Relaxed structures: R-3m Sr2NBr(10-14) on Pm-3m BaSnO3(110)

3 cells of Sr2NBr(10-14) on 4 of BaSnO3(110), with [20-2-1] along [001]; the film is strained by −0.9% and −3.9% in the plane and +1.3% along its normal. The learned potential PET-MAD placed the film on the substrate, for up to three pairs of terminations. DFT then relaxed up to 6 Å on each side of the interface, with the rest of the substrate held and the rest of the film rigid, and the same atoms of each slab alone.

The interface (28 Ba, 21 Br, 21 N, 84 O, 28 Sn and 42 Sr atoms), relaxed in r2SCAN+rVV10:
224
Lattice="8.2465 0 0 0 11.6624 0 0 0 53.76" pbc="T T F"
O 2.063 4.471 6.779
O 6.186 4.471 6.779
O 2.063 10.302 6.779
O 6.186 10.302 6.779
Ba 0.001 5.684 7.788
Ba 4.124 5.684 7.788
Ba 0.001 11.515 7.788
Ba 4.124 11.515 7.788
O 0.001 2.621 7.931
O 4.124 2.621 7.931
O 0.001 8.452 7.931
O 4.124 8.452 7.931
Sn 2.063 2.974 8.028
Sn 6.186 2.974 8.028
Sn 2.063 8.805 8.028
Sn 6.186 8.805 8.028
O 2.062 1.304 9.227
O 6.185 1.304 9.227
O 2.062 7.136 9.227
O 6.185 7.136 9.227
O 2.058 4.23 9.599
O 6.181 4.23 9.599
O 2.058 10.061 9.599
O 6.181 10.061 9.599
O -0.001 0.017 10.858
O 4.123 0.017 10.858
Ba 4.121 2.889 10.909
Ba 8.244 2.889 10.909
O -0.001 5.848 10.858
Sn 2.061 5.826 10.863
O 4.123 5.848 10.858
Sn 6.184 5.826 10.863
Ba 4.121 8.72 10.909
Ba 8.244 8.72 10.909
Sn 2.061 11.657 10.863
Sn 6.184 11.657 10.863
O 2.062 1.458 12.331
O 6.185 1.458 12.331
O 2.062 4.373 12.331
O 6.185 4.373 12.331
O 2.062 7.289 12.331
O 6.185 7.289 12.331
O 2.062 10.205 12.331
O 6.185 10.205 12.331
Ba 0 0 13.789
Ba 4.123 0 13.789
O 0 2.916 13.789
Sn 2.062 2.916 13.789
O 4.123 2.916 13.789
Sn 6.185 2.916 13.789
Ba 0 5.831 13.789
Ba 4.123 5.831 13.789
O 0 8.747 13.789
Sn 2.062 8.747 13.789
O 4.123 8.747 13.789
Sn 6.185 8.747 13.789
O 2.062 1.458 15.247
O 6.185 1.458 15.247
O 2.062 4.373 15.247
O 6.185 4.373 15.247
O 2.062 7.289 15.247
O 6.185 7.289 15.247
O 2.062 10.205 15.247
O 6.185 10.205 15.247
O 0 0 16.705
Sn 2.062 0 16.705
O 4.123 0 16.705
Sn 6.185 0 16.705
Ba 0 2.916 16.705
Ba 4.123 2.916 16.705
O 0 5.831 16.705
Sn 2.062 5.831 16.705
O 4.123 5.831 16.705
Sn 6.185 5.831 16.705
Ba 0 8.747 16.705
Ba 4.123 8.747 16.705
O 2.062 1.458 18.163
O 6.185 1.458 18.163
O 2.062 4.373 18.163
O 6.185 4.373 18.163
O 2.062 7.289 18.163
O 6.185 7.289 18.163
O 2.062 10.205 18.163
O 6.185 10.205 18.163
Ba 0 0 19.62
Ba 4.123 0 19.62
O 0 2.916 19.62
Sn 2.062 2.916 19.62
O 4.123 2.916 19.62
Sn 6.185 2.916 19.62
Ba 0 5.831 19.62
Ba 4.123 5.831 19.62
O 0 8.747 19.62
Sn 2.062 8.747 19.62
O 4.123 8.747 19.62
Sn 6.185 8.747 19.62
O 2.062 1.458 21.078
O 6.185 1.458 21.078
O 2.062 4.373 21.078
O 6.185 4.373 21.078
O 2.062 7.289 21.078
O 6.185 7.289 21.078
O 2.062 10.205 21.078
O 6.185 10.205 21.078
Sn 2.058 0.011 22.545
Sn 6.186 0.009 22.541
Sn 2.058 5.81 22.532
Sn 6.188 5.805 22.535
Ba 0.001 8.73 22.486
Ba 4.122 8.737 22.48
O 0.002 0.001 22.552
Ba 0.001 2.872 22.567
Ba 4.124 2.869 22.554
O 0 5.818 22.559
O 4.123 5.84 22.553
O 4.12 11.658 22.559
O 2.082 4.283 23.907
O 6.17 4.264 23.909
O 2.046 10.133 23.892
O 6.2 10.116 23.858
O 2.054 1.361 24.132
O 6.192 1.35 24.119
O 2.045 7.183 24.103
O 6.197 7.173 24.101
Sn 6.186 8.793 25.341
Ba 4.116 5.797 25.429
O 4.125 8.541 25.371
O 8.239 8.534 25.416
Sn 2.056 8.785 25.363
Sn 2.072 3.04 25.527
Sn 6.18 3.009 25.53
Ba 8.244 5.764 25.52
Ba 0.003 11.574 25.532
Ba 4.096 11.557 25.516
O 4.107 2.646 25.645
O 0.022 2.716 25.601
O 2.095 4.673 26.72
O 6.143 4.675 26.698
O 6.15 10.215 26.704
O 2.082 10.154 26.762
Br 8.212 7.308 28.933
Sr 5.707 9.365 28.891
Sr 5.641 1.554 29.013
Sr 5.743 5.29 28.974
Sr 2.412 9.369 29.046
Sr 2.413 5.262 29.081
N 4.083 7.298 29.218
Br 8.172 11.308 29.218
Br 8.181 3.389 29.304
N 4.103 11.304 29.441
Sr 2.382 1.521 29.557
N 4.114 3.4 29.575
Sr 3.897 7.323 31.724
Sr 3.961 11.172 31.902
Sr 3.958 3.474 31.973
Br 6.399 9.231 32.1
N 2.249 1.481 32.184
Br 6.39 1.482 32.186
N 2.249 5.392 32.23
Br 6.395 5.419 32.158
N 2.258 9.26 32.207
Sr 0.612 7.321 32.312
Sr 0.586 3.449 32.382
Sr 0.594 11.191 32.37
Sr 2.231 1.494 34.781
Sr 2.231 5.381 34.781
Sr 2.231 9.268 34.781
N 0.551 3.428 35.06
Br 4.67 3.43 35.057
N 0.551 7.316 35.06
Br 4.67 7.317 35.057
N 0.551 11.203 35.06
Br 4.67 11.205 35.057
Sr 7.115 1.473 35.327
Sr 7.115 5.361 35.327
Sr 7.115 9.248 35.327
Sr 0.505 3.437 37.704
Sr 0.505 7.325 37.704
Sr 0.505 11.212 37.704
Br 2.944 1.486 37.98
N 7.073 1.484 37.983
Br 2.944 5.374 37.98
N 7.073 5.372 37.983
Br 2.944 9.261 37.98
N 7.073 9.259 37.983
Sr 5.389 3.417 38.25
Sr 5.389 7.304 38.25
Sr 5.389 11.192 38.25
Sr 7.027 1.494 40.627
Sr 7.027 5.381 40.627
Sr 7.027 9.268 40.627
Br 1.219 3.43 40.903
N 5.347 3.428 40.906
Br 1.219 7.317 40.903
N 5.347 7.316 40.906
Br 1.219 11.205 40.903
N 5.347 11.203 40.906
Sr 3.664 1.473 41.173
Sr 3.664 5.361 41.173
Sr 3.664 9.248 41.173
Sr 5.288 3.423 43.571
Sr 5.288 7.311 43.571
Sr 5.288 11.198 43.571
N 3.626 1.48 43.804
Br 7.704 1.48 43.83
N 3.626 5.367 43.804
Br 7.704 5.367 43.83
N 3.626 9.255 43.804
Br 7.704 9.255 43.83
Sr 1.913 3.423 44.017
Sr 1.913 7.311 44.017
Sr 1.913 11.198 44.017
Sr 3.497 1.481 46.438
Sr 3.497 5.368 46.438
Sr 3.497 9.256 46.438
N 1.76 3.422 46.497
N 1.76 7.31 46.497
N 1.76 11.197 46.497
Sr 0.25 1.482 46.945
Sr 0.25 5.37 46.945
Sr 0.25 9.257 46.945
Br 5.941 3.425 46.983
Br 5.941 7.312 46.983
Br 5.941 11.2 46.983

The strained slab of R-3m Sr2NBr(10-14) alone (21 Br, 21 N and 42 Sr atoms), relaxed in r2SCAN+rVV10:
84
Lattice="8.2465 0 0 0 11.6624 0 0 0 32" pbc="T T F"
Br 8.162 3.404 6.96
Br 8.162 7.291 6.96
Br 8.162 11.179 6.96
Sr 5.623 1.461 7.051
Sr 5.623 5.348 7.051
Sr 5.623 9.236 7.051
N 4.098 3.404 7.502
N 4.098 7.292 7.502
N 4.098 11.179 7.502
Sr 2.364 1.46 7.55
Sr 2.364 5.348 7.55
Sr 2.364 9.235 7.55
Sr 3.958 3.405 9.967
Sr 3.958 7.292 9.967
Sr 3.958 11.18 9.967
Br 6.412 1.461 10.124
Br 6.412 5.348 10.124
Br 6.412 9.236 10.124
N 2.234 1.461 10.168
N 2.234 5.349 10.168
N 2.234 9.236 10.168
Sr 0.578 3.405 10.416
Sr 0.578 7.292 10.416
Sr 0.578 11.179 10.416
Sr 2.211 1.466 12.804
Sr 2.211 5.354 12.804
Sr 2.211 9.241 12.804
N 0.532 3.401 13.082
Br 4.65 3.403 13.079
N 0.532 7.288 13.082
Br 4.65 7.29 13.079
N 0.532 11.176 13.082
Br 4.65 11.178 13.079
Sr 7.095 1.446 13.35
Sr 7.095 5.333 13.35
Sr 7.095 9.221 13.35
Sr 0.486 3.41 15.727
Sr 0.486 7.297 15.727
Sr 0.486 11.185 15.727
Br 2.925 1.459 16.002
N 7.053 1.457 16.005
Br 2.925 5.346 16.002
N 7.053 5.345 16.005
Br 2.925 9.234 16.002
N 7.053 9.232 16.005
Sr 5.37 3.39 16.273
Sr 5.37 7.277 16.273
Sr 5.37 11.165 16.273
Sr 7.007 1.466 18.649
Sr 7.007 5.354 18.649
Sr 7.007 9.241 18.649
Br 1.2 3.403 18.925
N 5.328 3.401 18.928
Br 1.2 7.29 18.925
N 5.328 7.288 18.928
Br 1.2 11.178 18.925
N 5.328 11.176 18.928
Sr 3.644 1.446 19.195
Sr 3.644 5.333 19.195
Sr 3.644 9.221 19.195
Sr 5.268 3.396 21.593
Sr 5.268 7.284 21.593
Sr 5.268 11.171 21.593
N 3.607 1.453 21.826
N 3.607 5.34 21.826
N 3.607 9.228 21.826
Br 7.685 1.453 21.852
Br 7.685 5.34 21.852
Br 7.685 9.228 21.852
Sr 1.894 3.396 22.04
Sr 1.894 7.283 22.04
Sr 1.894 11.171 22.04
Sr 3.478 1.454 24.46
N 1.74 3.395 24.52
Sr 3.478 5.341 24.46
N 1.74 7.283 24.52
Sr 3.478 9.229 24.46
N 1.74 11.17 24.52
Sr 0.23 1.455 24.967
Br 5.922 3.398 25.005
Sr 0.23 5.342 24.967
Br 5.922 7.285 25.005
Sr 0.23 9.23 24.967
Br 5.922 11.172 25.005
